Tetragonal Na3HI2 from first principles

Na3HI2 was modelled from Rb3HBr2 (P4/mmm; itself a randomly generated crystal) by replacing Br by I, then replacing Rb by Na.

Method
VASP relaxed the cell in PBE+D3(BJ), with PBE PAW potentials (H, Na_pv, I), a 520 eV cutoff, Gaussian smearing of 0.02 eV. That geometry also served for G0W0@PBE (ABINIT). A copy was also relaxed with the machine-learned potential PET-OMat-S+D3(BJ).

Computing times, on virtual CPUs of a shared server
Method | k-points | One run
PBE+D3(BJ) (VASP) | 6×6×3 | not given
r2SCAN+D3(BJ) (GPAW) | 6×6×3 | 80 s on 2 CPUs
HSE06@PBE (GPAW) | 3×3×2 | 21 s on 2 CPUs
G0W0@PBE (ABINIT) | 3×3×1 | not given
PET-OMat-S+D3(BJ) | n/a | under 1 s on 1 CPU
One run is the wall time to compute the 6-atom cell from scratch, at fixed geometry with those k-points, plus any analysis of its bands, orbitals and charges, which differs between methods.

A machine-learned potential finds that this structure, once disturbed, distorts and gains at least 61 meV per atom. The G0W0@PBE k-mesh misses a band edge, which was reached by a step of 0.65 eV along the PBE+D3(BJ) bands. Spin-orbit coupling is left out of the properties listed below, though the crystal holds I. The formation energy's elemental references include the I2 molecule.

Structure
Tetragonal, P4/mmm (No. 123), with a = 4.273 Å, c = 10.128 Å
H 1d (1/2, 1/2, 1/2)
I 2g (0, 0, 0.2041)
Na 2h (1/2, 1/2, 0.2763), 1b (0, 0, 1/2)

Properties
Property | Method and value
Band gap (eV) | PBE+D3(BJ) gives 3.72, G0W0@PBE gives 5.69
Formation energy (eV/atom) | PBE+D3(BJ) gives −0.963, PET-OMat-S+D3(BJ) gives −0.976
Volume per atom (Å³) | PBE+D3(BJ) gives 30.82, PET-OMat-S+D3(BJ) gives 30.72
Harmonic-mean electron mass (m_e) | PBE+D3(BJ) gives 0.632

In PBE+D3(BJ) the gap is indirect; the valence edge is mainly I p and H s; the conduction edge is mainly Na s and I p. Local-orbital PBE+D3 in the program CP2K disagrees on the harmonic-mean electron mass, giving 0.350 m_e.

Stability
At 0 K, PBE+D3(BJ) finds it unstable, with imaginary vibration at the zone centre (down to 142i cm⁻¹).